Relaxed structures: K2IrBr6

One point defect at a time was put into K2IrBr6: Br vacancy; Ir vacancy; K interstitial. The perfect cell has 36 atoms. Its lattice was held, and the atoms relaxed.

A neutral Br vacancy in K2IrBr6 (Fm-3m), 36-atom cell, relaxed in r2SCAN:
{"group": "P4mm", "cell": {"a": 10.296, "c": 10.296}, "sites": [["Br", "1a", 0, 0, 0.244], ["Br", "1a", 0, 0, 0.7616], ["Br", "1b", 0.5, 0.5, 0.236], ["Br", "2c", 0, 0.5, 0.2609], ["Br", "2c", 0, 0.5, 0.7429], ["Br", "4e", 0, 0.241, 0.0031], ["Br", "4e", 0, 0.2591, 0.5012], ["Br", "4f", 0.242, 0.5, 0.505], ["Br", "4f", 0.2628, 0.5, 0.9837], ["Ir", "1a", 0, 0, 0.0034], ["Ir", "1b", 0.5, 0.5, 0.0052], ["Ir", "2c", 0, 0.5, 0.502], ["K", "4d", 0.2375, 0.2375, 0.7481], ["K", "4d", 0.2441, 0.2441, 0.2541]]}

A neutral Br vacancy in K2IrBr6 (Fm-3m), 36-atom cell, relaxed in PBEsol:
{"group": "P4mm", "cell": {"a": 10.157, "c": 10.157}, "sites": [["Br", "1a", 0, 0, 0.2455], ["Br", "1a", 0, 0, 0.7599], ["Br", "1b", 0.5, 0.5, 0.2392], ["Br", "2c", 0, 0.5, 0.259], ["Br", "2c", 0, 0.5, 0.7443], ["Br", "4e", 0, 0.2426, 0.003], ["Br", "4e", 0, 0.2575, 0.5008], ["Br", "4f", 0.2435, 0.5, 0.5051], ["Br", "4f", 0.2612, 0.5, 0.9839], ["Ir", "1a", 0, 0, 0.0032], ["Ir", "1b", 0.5, 0.5, 0.006], ["Ir", "2c", 0, 0.5, 0.5015], ["K", "4d", 0.238, 0.238, 0.7479], ["K", "4d", 0.2439, 0.2439, 0.2541]]}

A neutral Ir vacancy in K2IrBr6 (Fm-3m), 36-atom cell, relaxed in r2SCAN:
{"group": "P-1", "cell": {"a": 10.296, "b": 10.296, "c": 10.296, "alpha": 90.0, "beta": 90.0, "gamma": 90.0}, "sites": [["Br", "2i", 0.0023, 0.5062, 0.2455], ["Br", "2i", 0.004, 0.7569, 0.5008], ["Br", "2i", 0.0241, 0.0002, 0.7608], ["Br", "2i", 0.0297, 0.7611, 0.0011], ["Br", "2i", 0.2377, 0.0302, 0.0247], ["Br", "2i", 0.2555, 0.4979, 0.4954], ["Br", "2i", 0.2606, 0.0003, 0.4783], ["Br", "2i", 0.2612, 0.4702, 0.0002], ["Br", "2i", 0.4698, 0.7367, 0.966], ["Br", "2i", 0.4786, 0.0374, 0.7371], ["Br", "2i", 0.4982, 0.7621, 0.5364], ["Br", "2i", 0.4985, 0.5336, 0.2383], ["Ir", "1a", 0, 0, 0], ["Ir", "1e", 0.5, 0.5, 0], ["Ir", "1f", 0.5, 0, 0.5], ["K", "2i", 0.2261, 0.2671, 0.2641], ["K", "2i", 0.2297, 0.2634, 0.7268], ["K", "2i", 0.2313, 0.7233, 0.7318], ["K", "2i", 0.2372, 0.7405, 0.2646]]}

A neutral Ir vacancy in K2IrBr6 (Fm-3m), 36-atom cell, relaxed in PBEsol:
{"group": "P-1", "cell": {"a": 10.157, "b": 10.157, "c": 10.157, "alpha": 90.0, "beta": 90.0, "gamma": 90.0}, "sites": [["Br", "2i", 0.002, 0.5051, 0.2448], ["Br", "2i", 0.0029, 0.7577, 0.5012], ["Br", "2i", 0.0191, 0.9993, 0.7583], ["Br", "2i", 0.0243, 0.7585, 0.0014], ["Br", "2i", 0.2404, 0.0251, 0.0199], ["Br", "2i", 0.255, 0.4981, 0.4958], ["Br", "2i", 0.2582, 0.9997, 0.4829], ["Br", "2i", 0.2586, 0.476, 0.9996], ["Br", "2i", 0.4755, 0.7394, 0.9682], ["Br", "2i", 0.483, 0.0341, 0.7396], ["Br", "2i", 0.4986, 0.531, 0.2408], ["Br", "2i", 0.4994, 0.7594, 0.5329], ["Ir", "1a", 0, 0, 0], ["Ir", "1e", 0.5, 0.5, 0], ["Ir", "1f", 0.5, 0, 0.5], ["K", "2i", 0.2276, 0.2661, 0.2626], ["K", "2i", 0.2304, 0.2627, 0.7279], ["K", "2i", 0.2323, 0.7248, 0.733], ["K", "2i", 0.2362, 0.7398, 0.2653]]}

A neutral K interstitial in K2IrBr6 (Fm-3m), 36-atom cell, relaxed in r2SCAN:
{"group": "Cmm2", "cell": {"a": 14.56, "b": 14.56, "c": 10.296}, "sites": [["Br", "4d", 0.2112, 0, 0.2364], ["Br", "4d", 0.2158, 0.5, 0.7636], ["Br", "4e", 0, 0.2127, 0.2726], ["Br", "4e", 0, 0.2844, 0.7455], ["Br", "8f", 0.1207, 0.3688, 0.4728], ["Br", "8f", 0.1237, 0.1358, 0.5482], ["Br", "8f", 0.1317, 0.3795, 0.0392], ["Br", "8f", 0.1356, 0.1241, 0.96], ["Ir", "4d", 0.2489, 0.5, 0.9991], ["Ir", "4e", 0, 0.2525, 0.5101], ["K", "2a", 0, 0, 0.111], ["K", "2a", 0, 0, 0.3969], ["K", "2a", 0, 0, 0.7542], ["K", "2b", 0, 0.5, 0.2606], ["K", "2b", 0, 0.5, 0.8203], ["K", "4c", 0.25, 0.25, 0.257], ["K", "4c", 0.25, 0.25, 0.7537]]}

A neutral K interstitial in K2IrBr6 (Fm-3m), 36-atom cell, relaxed in PBEsol:
{"group": "Cmm2", "cell": {"a": 14.364, "b": 14.364, "c": 10.157}, "sites": [["Br", "4d", 0.2126, 0, 0.238], ["Br", "4d", 0.2172, 0.5, 0.7611], ["Br", "4e", 0, 0.2143, 0.2714], ["Br", "4e", 0, 0.2823, 0.7486], ["Br", "8f", 0.1215, 0.3698, 0.4751], ["Br", "8f", 0.1249, 0.1352, 0.5474], ["Br", "8f", 0.1307, 0.3787, 0.0377], ["Br", "8f", 0.1351, 0.1252, 0.9608], ["Ir", "4d", 0.2489, 0.5, 0.9989], ["Ir", "4e", 0, 0.2522, 0.5107], ["K", "2a", 0, 0, 0.1108], ["K", "2a", 0, 0, 0.3969], ["K", "2a", 0, 0, 0.7542], ["K", "2b", 0, 0.5, 0.2604], ["K", "2b", 0, 0.5, 0.8139], ["K", "4c", 0.25, 0.25, 0.2575], ["K", "4c", 0.25, 0.25, 0.7536]]}
